Relaxed structures: Fm-3m NbN(100) on I-43d Th3P4(100)

8 cells of NbN(100) on 1 of Th3P4(100), with [010] along [001]; the film is strained by −1.8% and −1.8% in the plane and +0.9% along its normal. The learned potential PET-MAD placed the film on the substrate, for up to three pairs of terminations. DFT then relaxed up to 6 Å on each side of the interface, with the rest of the substrate held and the rest of the film rigid, and the same atoms of each slab alone.

The interface (48 N, 48 Nb, 44 P and 33 Th atoms), relaxed in r2SCAN+rVV10:
173
Lattice="8.6495 0 0 0 8.6495 0 0 0 50.4" pbc="T T F"
Th 4.012 1.067 6.997
P 3.296 7.074 7.163
P 1.468 1.735 7.358
Th 2.147 4.501 7.965
P 4.912 3.606 8.075
P 8.042 4.973 8.238
Th 5.563 6.391 8.824
Th 7.559 2.199 8.863
P 4.982 0.603 9.533
P 7.952 8.011 9.484
Th 2.078 8.625 9.872
P 1.489 2.854 10.372
P 2.863 5.871 10.356
Th 4.309 3.215 11.004
Th 8.644 5.421 11.028
P 7.156 2.82 11.638
P 5.806 5.821 11.645
Th 6.491 8.647 12.061
P 3.647 0.678 12.478
P 0.678 7.971 12.478
Th 1.081 2.162 13.157
Th 3.244 6.487 13.157
P 3.647 3.647 13.835
P 0.678 5.003 13.835
Th 6.487 4.325 14.238
P 7.165 1.484 14.641
P 5.809 7.165 14.641
Th 4.325 1.081 15.319
Th 0 7.568 15.319
P 1.484 1.484 15.997
P 2.841 7.165 15.997
Th 2.162 4.325 16.4
P 5.003 3.647 16.803
P 7.971 5.003 16.803
Th 7.568 2.162 17.481
Th 5.406 6.487 17.481
P 5.003 0.678 18.16
P 7.971 7.971 18.16
Th 2.162 0 18.563
P 1.484 2.841 18.966
P 2.841 5.809 18.966
Th 4.325 3.244 19.644
Th 0 5.406 19.644
P 7.165 2.841 20.322
P 5.809 5.809 20.322
Th 6.487 0 20.725
P 3.647 0.678 21.128
P 0.678 7.971 21.128
Th 1.081 2.162 21.806
Th 3.244 6.487 21.806
P 3.647 3.647 22.485
P 0.678 5.003 22.485
Th 6.487 4.325 22.887
P 7.165 1.484 23.29
P 5.809 7.165 23.29
Th 4.325 1.081 23.969
Th 0 7.568 23.969
P 1.484 1.484 24.647
P 2.841 7.165 24.647
Th 2.166 4.361 24.982
P 5.012 3.637 25.466
P 7.97 4.992 25.497
Th 7.55 2.137 26.148
Th 5.415 6.479 26.17
P 4.954 0.693 26.8
P 7.962 7.934 26.786
Th 2.198 8.548 27.217
P 1.552 2.9 27.356
P 2.846 5.79 27.616
Th 4.316 3.348 28.256
Th 0.02 5.385 28.322
P 7.003 2.725 29.123
P 5.887 5.762 29.12
Th 6.349 8.55 29.299
P 0.514 7.974 29.62
P 3.598 0.947 29.887
Th 0.919 2.078 29.877
N 6.632 8.398 31.8
N 2.339 3.941 31.934
N 0.173 6.159 31.96
N 4.463 6.25 32.129
N 0.322 1.855 32.151
N 6.648 4.064 32.17
Nb 6.657 6.177 32.219
Nb 0.172 8.237 32.172
Nb 6.742 1.946 32.272
N 4.675 1.975 32.285
Nb 0.187 4.146 32.305
Nb 4.497 8.44 32.297
Nb 2.602 1.794 32.373
Nb 4.467 4.106 32.381
Nb 2.322 6.103 32.357
N 2.314 8.294 32.453
Nb 6.692 8.369 34.138
Nb 0.057 1.846 34.236
Nb 2.377 4.049 34.281
Nb 0.12 6.187 34.276
Nb 4.4 1.786 34.414
Nb 6.714 4.041 34.367
Nb 4.478 6.136 34.368
N 6.64 6.221 34.438
N 0.193 8.346 34.448
N 2.203 1.925 34.524
N 6.564 1.859 34.489
N 4.545 3.945 34.489
N 0.224 4.007 34.493
N 2.301 6.231 34.47
N 4.553 8.273 34.487
Nb 2.355 8.412 34.58
N 6.792 8.308 36.462
N 0.107 1.927 36.584
N 2.393 3.903 36.559
N 0.112 6.233 36.556
N 4.436 6.26 36.613
Nb 2.251 1.729 36.658
Nb 6.623 1.749 36.716
N 4.448 1.924 36.663
N 6.702 3.992 36.653
Nb 0.275 4.08 36.734
Nb 4.513 4.116 36.724
Nb 2.272 6.058 36.715
Nb 6.596 6.215 36.721
Nb 0.303 8.421 36.686
Nb 4.651 8.4 36.723
N 2.478 8.211 36.752
Nb 0.159 1.851 38.863
N 2.321 1.85 38.864
Nb 4.484 1.851 38.863
N 6.646 1.85 38.864
N 0.159 4.013 38.864
Nb 2.322 4.013 38.863
N 4.483 4.013 38.864
Nb 6.646 4.013 38.863
Nb 0.159 6.176 38.863
N 2.321 6.175 38.864
Nb 4.484 6.176 38.863
N 6.646 6.175 38.864
N 0.159 8.338 38.864
Nb 2.322 8.338 38.863
N 4.483 8.338 38.864
Nb 6.646 8.338 38.863
N 0.164 1.852 41.036
N 4.488 1.852 41.036
N 2.326 4.014 41.036
N 6.651 4.014 41.036
N 0.164 6.177 41.036
N 4.488 6.177 41.036
N 2.326 8.339 41.036
N 6.651 8.339 41.036
Nb 2.326 1.853 41.243
Nb 6.651 1.853 41.243
Nb 0.164 4.015 41.243
Nb 4.489 4.015 41.243
Nb 2.326 6.178 41.243
Nb 6.651 6.178 41.243
Nb 0.164 8.34 41.243
Nb 4.489 8.34 41.243
Nb 0.17 1.85 43.174
Nb 4.495 1.85 43.174
Nb 2.332 4.013 43.174
Nb 6.657 4.013 43.174
Nb 0.17 6.175 43.174
Nb 4.495 6.175 43.174
Nb 2.332 8.337 43.174
Nb 6.657 8.337 43.174
N 2.333 1.851 43.468
N 6.658 1.851 43.468
N 0.171 4.013 43.468
N 4.495 4.013 43.468
N 2.333 6.176 43.468
N 6.658 6.176 43.468
N 0.171 8.338 43.468
N 4.495 8.338 43.468

The slab of I-43d Th3P4(100) alone (44 P and 33 Th atoms), relaxed in r2SCAN+rVV10:
77
Lattice="8.6495 0 0 0 8.6495 0 0 0 38.4" pbc="T T F"
Th 4.012 1.067 7.642
P 3.296 7.074 7.808
P 1.468 1.735 8.002
Th 2.147 4.501 8.61
P 4.912 3.606 8.719
P 8.042 4.973 8.883
Th 7.559 2.199 9.507
Th 5.563 6.391 9.468
P 7.952 8.011 10.129
P 4.982 0.603 10.178
Th 2.078 8.625 10.517
P 1.489 2.854 11.017
P 2.863 5.871 11.001
Th 4.309 3.215 11.648
Th 8.644 5.421 11.673
P 7.156 2.82 12.283
P 5.806 5.821 12.289
Th 6.491 8.647 12.705
P 3.647 0.678 13.123
P 0.678 7.971 13.123
Th 1.081 2.162 13.801
Th 3.244 6.487 13.801
P 3.647 3.647 14.48
P 0.678 5.003 14.48
Th 6.487 4.325 14.883
P 7.165 1.484 15.285
P 5.809 7.165 15.285
Th 4.325 1.081 15.964
Th 0 7.568 15.964
P 1.484 1.484 16.642
P 2.841 7.165 16.642
Th 2.162 4.325 17.045
P 5.003 3.647 17.448
P 7.971 5.003 17.448
Th 7.568 2.162 18.126
Th 5.406 6.487 18.126
P 5.003 0.678 18.804
P 7.971 7.971 18.804
Th 2.162 0 19.207
P 1.484 2.841 19.61
P 2.841 5.809 19.61
Th 4.325 3.244 20.288
Th 0 5.406 20.288
P 7.165 2.841 20.967
P 5.809 5.809 20.967
Th 6.487 0 21.37
P 3.647 0.678 21.773
P 0.678 7.971 21.773
Th 1.081 2.162 22.451
Th 3.244 6.487 22.451
P 3.647 3.647 23.129
P 0.678 5.003 23.129
Th 6.487 4.325 23.532
P 7.165 1.484 23.935
P 5.809 7.165 23.935
Th 4.325 1.081 24.613
Th 0 7.568 24.613
P 1.484 1.484 25.292
P 2.841 7.165 25.292
Th 2.161 4.32 25.693
P 5.016 3.622 26.118
P 7.983 5.007 26.119
Th 7.588 2.144 26.79
Th 5.391 6.484 26.753
P 4.951 0.725 27.429
P 7.96 7.983 27.424
Th 2.185 8.586 27.892
P 2.804 5.797 28.238
P 1.522 2.847 28.279
Th 8.623 5.402 28.906
Th 4.373 3.401 28.952
P 5.856 5.874 29.538
P 7.193 2.749 29.739
Th 6.263 8.62 29.83
P 0.404 7.93 30.405
P 3.669 1.143 30.587
Th 1.03 1.824 30.827

The strained slab of Fm-3m NbN(100) alone (48 N and 48 Nb atoms), relaxed in r2SCAN+rVV10:
96
Lattice="8.6495 0 0 0 8.6495 0 0 0 25.6" pbc="T T F"
N 0.186 1.775 7.044
N 4.511 1.775 7.045
N 2.334 3.933 7.045
N 6.659 3.933 7.045
N 0.186 6.1 7.045
N 4.511 6.1 7.044
N 2.334 8.258 7.044
N 6.659 8.258 7.045
Nb 2.365 1.765 7.423
Nb 6.69 1.765 7.423
Nb 0.157 3.937 7.422
Nb 4.481 3.937 7.422
Nb 2.365 6.09 7.423
Nb 6.689 6.09 7.423
Nb 0.157 8.262 7.422
Nb 4.481 8.262 7.422
Nb 0.099 1.747 9.369
Nb 4.423 1.747 9.369
Nb 2.417 3.967 9.37
Nb 6.742 3.967 9.37
Nb 0.098 6.072 9.369
Nb 4.423 6.072 9.369
Nb 2.417 8.291 9.37
Nb 6.742 8.292 9.369
N 2.261 1.803 9.53
N 6.586 1.803 9.53
N 0.255 3.911 9.53
N 4.58 3.911 9.53
N 2.261 6.128 9.53
N 6.586 6.128 9.53
N 0.255 8.236 9.53
N 4.58 8.236 9.53
N 0.084 1.71 11.626
N 4.409 1.71 11.626
N 2.435 4.002 11.627
N 6.76 4.002 11.627
N 0.085 6.035 11.627
N 4.409 6.035 11.626
N 2.436 8.327 11.626
N 6.76 8.327 11.627
Nb 2.237 1.847 11.774
Nb 6.562 1.847 11.774
Nb 0.282 3.865 11.777
Nb 4.607 3.866 11.777
Nb 2.237 6.173 11.774
Nb 6.562 6.173 11.774
Nb 0.283 8.191 11.777
Nb 4.608 8.191 11.777
Nb 0.175 1.785 13.907
N 2.337 1.784 13.908
Nb 4.5 1.785 13.907
N 6.661 1.784 13.908
N 0.174 3.946 13.908
Nb 2.337 3.947 13.907
N 4.499 3.946 13.908
Nb 6.662 3.947 13.907
Nb 0.175 6.109 13.907
N 2.337 6.109 13.908
Nb 4.5 6.109 13.907
N 6.661 6.109 13.908
N 0.174 8.271 13.908
Nb 2.337 8.272 13.907
N 4.499 8.271 13.908
Nb 6.662 8.272 13.907
N 0.179 1.786 16.079
N 4.504 1.786 16.079
N 2.342 3.948 16.079
N 6.666 3.948 16.079
N 0.179 6.11 16.079
N 4.504 6.11 16.079
N 2.342 8.273 16.079
N 6.666 8.273 16.079
Nb 2.342 1.786 16.287
Nb 6.667 1.786 16.287
Nb 0.179 3.949 16.287
Nb 4.504 3.949 16.287
Nb 2.342 6.111 16.287
Nb 6.667 6.111 16.287
Nb 0.179 8.274 16.287
Nb 4.504 8.274 16.287
Nb 0.185 1.784 18.218
Nb 4.51 1.784 18.218
Nb 2.348 3.946 18.218
Nb 6.673 3.946 18.218
Nb 0.185 6.109 18.218
Nb 4.51 6.109 18.218
Nb 2.348 8.271 18.218
Nb 6.673 8.271 18.218
N 2.348 1.785 18.511
N 6.673 1.785 18.511
N 0.186 3.947 18.511
N 4.511 3.947 18.511
N 2.348 6.109 18.511
N 6.673 6.109 18.511
N 0.186 8.272 18.511
N 4.511 8.272 18.511
